Relaxed structures: P41212 SiO2(001) on Pnma P2O5(100)

3 cells of SiO2(001) on 2 of P2O5(100), with [100] along [010]; the film is strained by −1.3% and −4.5% in the plane and +0.4% along its normal. The learned potential PET-MAD placed the film on the substrate, for up to three pairs of terminations. DFT then relaxed up to 6 Å on each side of the interface, with the rest of the substrate held and the rest of the film rigid, and the same atoms of each slab alone.

The interface (146 O, 32 P and 33 Si atoms), relaxed in r2SCAN+rVV10:
211
Lattice="4.8876 0 0 0 14.1895 0 0 0 51.2" pbc="T T F"
O 3.651 6.561 6.605
O 3.651 13.655 6.605
P 3.666 5.934 7.899
P 3.666 13.029 7.899
O 0.006 4.971 8.181
O 2.451 4.96 8.197
O 0.006 12.065 8.181
O 2.451 12.054 8.197
O 3.665 2.228 8.305
O 3.665 9.322 8.305
P 1.223 4.912 9.188
O 3.667 6.874 9.183
P 1.223 12.006 9.188
O 3.667 13.969 9.183
P 3.665 1.339 9.442
P 3.665 8.433 9.442
O 1.217 3.374 9.539
O 1.217 10.468 9.539
O 1.219 5.878 10.263
O 1.219 12.973 10.263
O 0.008 1.429 10.432
O 2.433 1.428 10.431
O 0.008 8.523 10.432
O 2.433 8.523 10.431
P 1.22 2.371 10.75
P 1.22 9.466 10.75
O 3.665 4.155 11.1
O 3.665 11.25 11.1
O 1.221 2.894 12.106
O 1.221 9.989 12.106
P 3.666 4.648 12.469
P 3.666 11.743 12.469
O 2.451 5.58 12.816
O 4.88 5.58 12.816
O 2.451 12.675 12.816
O 4.88 12.675 12.816
O 3.666 1.127 12.899
O 3.666 8.222 12.899
O 3.666 3.616 13.648
O 3.666 10.711 13.648
P 1.222 5.626 13.797
P 1.222 12.721 13.797
P 3.666 2.079 13.981
P 3.666 9.174 13.981
O 1.222 0.068 14.13
O 1.222 7.163 14.13
O 1.222 4.675 14.878
O 1.222 11.77 14.878
O 0.007 2.032 14.961
O 2.437 2.032 14.961
O 0.007 9.127 14.961
O 2.437 9.127 14.961
P 1.222 1.107 15.301
P 1.222 8.202 15.301
O 3.666 6.475 15.629
O 3.666 13.57 15.629
O 1.222 0.62 16.671
O 1.222 7.714 16.671
P 3.666 5.988 16.999
P 3.666 13.082 16.999
O 2.451 5.062 17.339
O 4.88 5.062 17.339
O 2.451 12.157 17.339
O 4.88 12.157 17.339
O 3.666 2.42 17.422
O 3.666 9.515 17.422
O 3.666 7.026 18.171
O 3.666 14.121 18.171
P 1.222 5.016 18.32
P 1.222 12.111 18.32
P 3.666 1.468 18.504
P 3.666 8.563 18.504
O 1.222 3.479 18.653
O 1.222 10.574 18.653
O 1.222 5.967 19.401
O 1.222 13.062 19.401
O 0.007 1.515 19.484
O 2.437 1.515 19.484
O 0.007 8.61 19.484
O 2.437 8.61 19.484
P 1.224 2.448 19.838
P 1.219 9.531 19.822
O 3.788 4.25 20.245
O 3.574 11.348 20.345
O 1.242 2.963 21.195
O 1.191 9.996 21.197
P 3.796 4.727 21.621
P 3.6 11.646 21.765
O 2.588 5.705 21.894
O 3.842 8.108 21.891
O 3.512 1.208 21.988
O 0.135 5.625 22.025
O 0.094 12.173 22.248
O 2.533 12.644 22.318
O 3.755 3.669 22.792
O 3.338 10.473 22.805
P 1.407 5.89 22.929
P 3.873 9.011 23.006
P 3.419 2.133 23.09
P 1.188 12.868 23.132
O 0.938 0.092 23.236
O 1.338 7.427 23.161
O 2.025 2.279 23.804
O 0.324 9.374 23.78
O 1.541 5.073 24.118
O 4.386 1.854 24.307
O 3.013 8.625 24.291
O 1.28 12.008 24.428
P 1.437 8.515 24.531
P 0.976 1.823 24.903
O 1.037 7.4 25.52
O 0.859 3.171 25.681
O 1.5 9.717 25.683
O 1.308 0.697 25.769
Si 1.495 11.332 25.931
O 2.898 11.82 26.53
Si 1.619 6.829 26.94
Si 1.558 3.649 27.045
O 1.481 5.252 27.041
O 3.133 7.348 27.105
O 0.44 11.766 27.064
O 3.088 3.163 27.194
Si 3.889 11.695 27.804
O 0.694 7.495 28.079
O 0.665 3.006 28.228
Si 4.008 2.563 28.386
Si 4.06 7.099 28.416
O 3.827 0.982 28.517
O 3.755 10.236 28.506
O 3.932 5.534 28.772
O 3.632 12.731 29.035
Si 3.438 0.004 29.742
O 3.557 7.933 29.688
O 3.516 3.17 29.81
Si 3.387 9.524 29.907
Si 3.397 4.745 30.073
O 1.954 0.26 30.336
O 1.834 5.082 30.284
O 1.85 9.802 30.288
O 4.388 0.285 31.037
O 4.306 9.964 31.155
O 4.272 5.187 31.338
Si 0.965 0.695 31.58
Si 0.965 5.425 31.58
Si 0.965 10.155 31.58
O 1.163 2.241 31.982
O 1.163 6.971 31.982
O 1.163 11.701 31.982
O 1.338 4.607 32.92
O 1.338 9.337 32.92
O 1.338 14.067 32.92
Si 1.536 3.06 33.321
Si 1.536 7.79 33.321
Si 1.536 12.52 33.321
O 3.064 2.8 33.751
O 3.064 7.529 33.751
O 3.064 12.259 33.751
O 0.62 2.681 34.591
O 0.62 7.411 34.591
O 0.62 12.141 34.591
Si 3.979 2.422 35.023
Si 3.979 7.152 35.023
Si 3.979 11.882 35.023
O 3.782 0.875 35.424
O 3.782 5.605 35.424
O 3.782 10.335 35.424
O 3.606 3.239 36.363
O 3.606 7.969 36.363
O 3.606 12.699 36.363
Si 3.409 0.057 36.764
Si 3.409 4.787 36.764
Si 3.409 9.517 36.764
O 1.881 0.317 37.194
O 1.881 5.047 37.194
O 1.881 9.777 37.194
O 4.324 0.434 38.035
O 4.324 5.164 38.035
O 4.324 9.894 38.035
Si 0.965 0.695 38.465
Si 0.965 5.425 38.465
Si 0.965 10.155 38.465
O 1.163 2.241 38.867
O 1.163 6.971 38.867
O 1.163 11.701 38.867
O 1.342 4.61 39.811
O 1.342 9.34 39.811
O 1.342 14.07 39.811
Si 1.546 3.06 40.203
Si 1.546 7.79 40.203
Si 1.546 12.52 40.203
O 3.07 2.783 40.637
O 3.07 7.513 40.637
O 3.07 12.243 40.637
O 0.628 2.671 41.469
O 0.628 7.401 41.469
O 0.628 12.131 41.469
Si 3.983 2.39 41.901
Si 3.983 7.119 41.901
Si 3.983 11.849 41.901
O 3.748 0.836 42.272
O 3.748 5.565 42.272
O 3.748 10.295 42.272
O 3.694 3.244 43.248
O 3.694 7.974 43.248
O 3.694 12.704 43.248
Si 4.29 4.708 43.535
Si 4.29 9.438 43.535
Si 4.29 14.168 43.535
O 0.393 0.451 44.567
O 0.393 5.181 44.567
O 0.393 9.91 44.567

The strained slab of P41212 SiO2(001) alone (66 O and 33 Si atoms), relaxed in r2SCAN+rVV10:
99
Lattice="4.8876 0 0 0 14.1895 0 0 0 33.6" pbc="T T F"
O 1.156 2.261 7.318
O 1.074 10.487 7.608
O 1.683 4.812 8.366
Si 1.722 3.067 8.469
Si 1.512 11.621 8.499
O 3.241 7.185 8.776
O 2.97 12.231 8.781
O 3.295 2.966 8.965
Si 2.13 6.044 9.185
O 0.574 12.289 9.636
O 0.892 2.875 9.938
O 0.89 6.819 9.92
Si 3.937 11.946 10.042
Si 4.246 2.447 10.115
Si 4.208 7.066 10.081
O 3.765 10.382 10.449
O 3.967 0.891 10.504
O 3.374 5.614 10.475
O 3.841 8.013 11.314
O 3.541 12.722 11.396
O 3.778 3.186 11.544
Si 3.43 0.098 11.791
Si 3.441 9.529 11.769
Si 3.362 4.659 11.883
O 1.897 0.371 12.222
O 1.9 9.688 12.238
O 1.83 4.887 12.27
O 4.307 5.323 13.001
O 4.321 0.399 13.111
O 4.326 9.91 13.06
Si 0.966 0.697 13.495
Si 0.966 5.427 13.495
Si 0.966 10.156 13.495
O 1.164 2.243 13.897
O 1.164 6.973 13.897
O 1.164 11.703 13.897
O 1.339 4.609 14.836
O 1.339 9.339 14.836
O 1.339 14.069 14.836
Si 1.537 3.062 15.237
Si 1.537 7.792 15.237
Si 1.537 12.521 15.237
O 3.065 2.801 15.666
O 3.065 7.531 15.666
O 3.065 12.261 15.666
O 0.621 2.683 16.507
O 0.621 7.413 16.507
O 0.621 12.143 16.507
Si 3.98 2.424 16.938
Si 3.98 7.154 16.938
Si 3.98 11.883 16.938
O 3.783 0.877 17.339
O 3.783 5.607 17.339
O 3.783 10.336 17.339
O 3.606 3.241 18.279
O 3.606 7.971 18.279
O 3.606 12.701 18.279
Si 3.41 0.059 18.679
Si 3.41 4.789 18.679
Si 3.41 9.518 18.679
O 1.881 0.319 19.11
O 1.881 5.049 19.11
O 1.881 9.779 19.11
O 4.325 0.436 19.951
O 4.325 5.166 19.951
O 4.325 9.896 19.951
Si 0.966 0.697 20.38
Si 0.966 5.427 20.38
Si 0.966 10.156 20.38
O 1.164 2.243 20.782
O 1.164 6.973 20.782
O 1.164 11.703 20.782
O 1.343 4.612 21.726
O 1.343 9.342 21.726
O 1.343 14.072 21.726
Si 1.546 3.062 22.119
Si 1.546 7.792 22.119
Si 1.546 12.521 22.119
O 3.07 2.785 22.552
O 3.07 7.515 22.552
O 3.07 12.245 22.552
O 0.629 2.673 23.385
O 0.629 7.403 23.385
O 0.629 12.133 23.385
Si 3.984 2.391 23.816
Si 3.984 7.121 23.816
Si 3.984 11.851 23.816
O 3.749 0.837 24.188
O 3.749 5.567 24.188
O 3.749 10.297 24.188
O 3.695 3.246 25.163
O 3.695 7.976 25.163
O 3.695 12.706 25.163
Si 4.29 4.71 25.451
Si 4.29 9.44 25.451
Si 4.29 14.169 25.451
O 0.394 0.453 26.483
O 0.394 5.182 26.483
O 0.394 9.912 26.483

The interface (146 O, 32 P and 33 Si atoms), relaxed in r2SCAN+rVV10:
211
Lattice="4.8876 0 0 0 14.1895 0 0 0 51.2" pbc="T T F"
O 3.651 6.561 6.599
O 3.651 13.655 6.599
P 3.666 5.934 7.893
P 3.666 13.029 7.893
O 0.006 4.971 8.175
O 2.451 4.96 8.191
O 0.006 12.065 8.175
O 2.451 12.054 8.191
O 3.665 2.228 8.3
O 3.665 9.322 8.3
P 1.223 4.912 9.182
O 3.667 6.874 9.177
P 1.223 12.006 9.182
O 3.667 13.969 9.177
P 3.665 1.339 9.436
P 3.665 8.433 9.436
O 1.217 3.374 9.533
O 1.217 10.468 9.533
O 1.219 5.878 10.257
O 1.219 12.973 10.257
O 0.008 1.429 10.426
O 2.433 1.428 10.425
O 0.008 8.523 10.426
O 2.433 8.523 10.425
P 1.22 2.371 10.744
P 1.22 9.466 10.744
O 3.665 4.155 11.094
O 3.665 11.25 11.094
O 1.221 2.894 12.101
O 1.221 9.989 12.101
P 3.666 4.648 12.463
P 3.666 11.743 12.463
O 2.451 5.58 12.81
O 4.88 5.58 12.81
O 2.451 12.675 12.81
O 4.88 12.675 12.81
O 3.666 1.127 12.894
O 3.666 8.222 12.894
O 3.666 3.616 13.642
O 3.666 10.711 13.642
P 1.222 5.626 13.791
P 1.222 12.721 13.791
P 3.666 2.079 13.975
P 3.666 9.174 13.975
O 1.222 0.068 14.124
O 1.222 7.163 14.124
O 1.222 4.675 14.872
O 1.222 11.77 14.872
O 0.007 2.032 14.955
O 2.437 2.032 14.955
O 0.007 9.127 14.955
O 2.437 9.127 14.955
P 1.222 1.107 15.295
P 1.222 8.202 15.295
O 3.666 6.475 15.624
O 3.666 13.57 15.624
O 1.222 0.62 16.665
O 1.222 7.714 16.665
P 3.666 5.988 16.993
P 3.666 13.082 16.993
O 2.451 5.062 17.334
O 4.88 5.062 17.334
O 2.451 12.157 17.334
O 4.88 12.157 17.334
O 3.666 2.42 17.417
O 3.666 9.515 17.417
O 3.666 7.026 18.165
O 3.666 14.121 18.165
P 1.222 5.016 18.314
P 1.222 12.111 18.314
P 3.666 1.468 18.498
P 3.666 8.563 18.498
O 1.222 3.479 18.647
O 1.222 10.574 18.647
O 1.222 5.967 19.395
O 1.222 13.062 19.395
O 0.007 1.515 19.478
O 2.437 1.515 19.478
O 0.007 8.61 19.478
O 2.437 8.61 19.478
P 1.223 2.442 19.828
P 1.223 9.537 19.824
O 3.631 11.29 20.202
O 3.618 4.173 20.275
O 1.218 2.912 21.204
O 1.225 10.021 21.198
P 3.668 11.738 21.587
P 3.666 4.611 21.663
O 3.595 1.061 21.885
O 3.659 8.154 21.913
O 0.001 12.657 21.925
O 0.015 5.513 21.99
O 2.46 12.639 22.019
O 2.475 5.531 22.117
O 3.763 10.639 22.722
O 3.747 3.501 22.8
P 3.515 1.954 23.015
P 1.19 5.665 23.045
P 3.575 9.101 22.997
P 1.192 12.754 22.969
O 1.17 0.083 23.287
O 1.138 7.199 23.303
O 2.245 9.188 23.823
O 2.208 2.041 23.885
O 1.152 11.793 24.056
O 4.488 1.604 24.226
O 1.15 4.739 24.162
O 4.573 8.856 24.221
P 1.083 1.183 24.602
P 1.144 8.338 24.558
O 1.458 7.174 25.626
O 1.241 14.142 25.595
O 1.069 2.307 25.797
O 1.208 9.4 25.895
Si 1.676 8.236 26.912
Si 1.58 13.798 27.173
Si 1.648 2.534 27.266
O 2.964 12.986 27.266
O 3.1 3.226 27.378
O 3.213 8.253 27.369
O 1.714 1.036 27.907
O 0.517 12.868 27.924
O 0.678 3.473 28.15
O 0.778 8.006 28.224
Si 3.933 12.567 28.49
Si 4.089 3.084 28.648
Si 4.114 7.819 28.638
O 3.811 11.014 28.926
O 3.857 6.279 29.01
O 4.076 1.55 29.129
O 3.605 13.355 29.874
O 3.649 3.916 29.956
O 3.756 8.669 29.959
Si 3.475 5.464 30.349
Si 3.494 10.224 30.308
Si 3.508 0.701 30.368
O 1.981 1.026 30.769
O 1.943 5.739 30.751
O 1.959 10.441 30.755
O 4.398 5.856 31.614
O 4.405 10.632 31.576
O 4.41 1.018 31.669
Si 1.047 1.389 32.029
Si 1.047 6.119 32.029
Si 1.047 10.849 32.029
O 1.245 2.936 32.43
O 1.245 7.665 32.43
O 1.245 12.395 32.43
O 1.42 0.572 33.369
O 1.42 5.301 33.369
O 1.42 10.031 33.369
Si 1.618 3.754 33.77
Si 1.618 8.484 33.77
Si 1.618 13.214 33.77
O 3.147 3.494 34.199
O 3.147 8.224 34.199
O 3.147 12.954 34.199
O 0.703 3.376 35.04
O 0.703 8.106 35.04
O 0.703 12.835 35.04
Si 4.062 3.116 35.471
Si 4.062 7.846 35.471
Si 4.062 12.576 35.471
O 3.865 1.569 35.872
O 3.865 6.299 35.872
O 3.865 11.029 35.872
O 3.688 3.934 36.812
O 3.688 8.663 36.812
O 3.688 13.393 36.812
Si 3.491 0.751 37.212
Si 3.491 5.481 37.212
Si 3.491 10.211 37.212
O 1.963 1.011 37.643
O 1.963 5.741 37.643
O 1.963 10.471 37.643
O 4.407 1.129 38.484
O 4.407 5.858 38.484
O 4.407 10.588 38.484
Si 1.047 1.389 38.913
Si 1.047 6.119 38.913
Si 1.047 10.849 38.913
O 1.245 2.936 39.315
O 1.245 7.665 39.315
O 1.245 12.395 39.315
O 1.429 0.578 40.261
O 1.429 5.308 40.261
O 1.429 10.038 40.261
Si 1.639 3.755 40.646
Si 1.639 8.485 40.646
Si 1.639 13.215 40.646
O 3.18 3.508 41.053
O 3.18 8.238 41.053
O 3.18 12.967 41.053
O 0.737 3.372 41.929
O 0.737 8.102 41.929
O 0.737 12.832 41.929
Si 4.09 3.114 42.337
Si 4.09 7.844 42.337
Si 4.09 12.574 42.337
O 3.884 1.555 42.698
O 3.884 6.285 42.698
O 3.884 11.014 42.698
O 3.625 3.953 43.643
O 3.625 8.683 43.643
O 3.625 13.413 43.643
Si 3.033 0.707 43.769
Si 3.033 5.437 43.769
Si 3.033 10.166 43.769
O 1.814 1.162 44.537
O 1.814 5.892 44.537
O 1.814 10.622 44.537

The strained slab of P41212 SiO2(001) alone (66 O and 33 Si atoms), relaxed in r2SCAN+rVV10:
99
Lattice="4.8876 0 0 0 14.1895 0 0 0 32" pbc="T T F"
O 1.209 0.834 6.839
O 1.216 9.994 6.835
Si 1.679 8.943 7.812
O 2.853 2.879 7.888
O 2.809 12.989 7.944
Si 1.49 2.03 7.971
O 3.166 8.394 8.049
Si 1.46 13.855 8.014
O 0.421 3.185 8.312
O 0.364 12.786 8.447
O 0.759 8.132 8.861
O 1.615 0.863 9.127
Si 3.92 2.966 9.1
Si 3.822 12.54 9.115
Si 4.098 7.914 9.284
O 3.857 6.373 9.633
O 3.696 10.995 9.593
O 4.033 1.556 9.841
O 3.59 3.99 10.298
O 3.608 13.323 10.523
O 3.75 8.687 10.655
Si 3.469 5.471 10.92
Si 3.49 0.658 11.048
Si 3.457 10.232 11.007
O 1.974 5.725 11.462
O 1.918 10.401 11.453
O 2.011 0.971 11.553
O 4.419 5.739 12.208
O 4.407 0.957 12.341
O 4.371 10.637 12.267
Si 1.022 1.342 12.733
Si 1.022 6.072 12.733
Si 1.022 10.802 12.733
O 1.22 2.888 13.135
O 1.22 7.618 13.135
O 1.22 12.348 13.135
O 1.394 0.524 14.074
O 1.394 5.254 14.074
O 1.394 9.984 14.074
Si 1.592 3.707 14.475
Si 1.592 8.437 14.475
Si 1.592 13.167 14.475
O 3.121 3.447 14.904
O 3.121 8.176 14.904
O 3.121 12.906 14.904
O 0.677 3.328 15.745
O 0.677 8.058 15.745
O 0.677 12.788 15.745
Si 4.036 3.069 16.176
Si 4.036 7.799 16.176
Si 4.036 12.529 16.176
O 3.839 1.522 16.577
O 3.839 6.252 16.577
O 3.839 10.982 16.577
O 3.662 3.886 17.517
O 3.662 8.616 17.517
O 3.662 13.346 17.517
Si 3.466 0.704 17.917
Si 3.466 5.434 17.917
Si 3.466 10.164 17.917
O 1.937 0.964 18.348
O 1.937 5.694 18.348
O 1.937 10.424 18.348
O 4.381 1.081 19.189
O 4.381 5.811 19.189
O 4.381 10.541 19.189
Si 1.022 1.342 19.619
Si 1.022 6.072 19.619
Si 1.022 10.802 19.619
O 1.22 2.888 20.02
O 1.22 7.618 20.02
O 1.22 12.348 20.02
O 1.403 0.531 20.966
O 1.403 5.26 20.966
O 1.403 9.99 20.966
Si 1.613 3.708 21.351
Si 1.613 8.438 21.351
Si 1.613 13.167 21.351
O 3.154 3.46 21.758
O 3.154 8.19 21.758
O 3.154 12.92 21.758
O 0.711 3.325 22.634
O 0.711 8.054 22.634
O 0.711 12.784 22.634
Si 4.064 3.067 23.041
Si 4.064 7.797 23.041
Si 4.064 12.527 23.041
O 3.858 1.507 23.403
O 3.858 6.237 23.403
O 3.858 10.967 23.403
O 3.599 3.906 24.348
O 3.599 8.636 24.348
O 3.599 13.366 24.348
Si 3.007 0.659 24.474
Si 3.007 5.389 24.474
Si 3.007 10.119 24.474
O 1.788 1.115 25.242
O 1.788 5.845 25.242
O 1.788 10.574 25.242
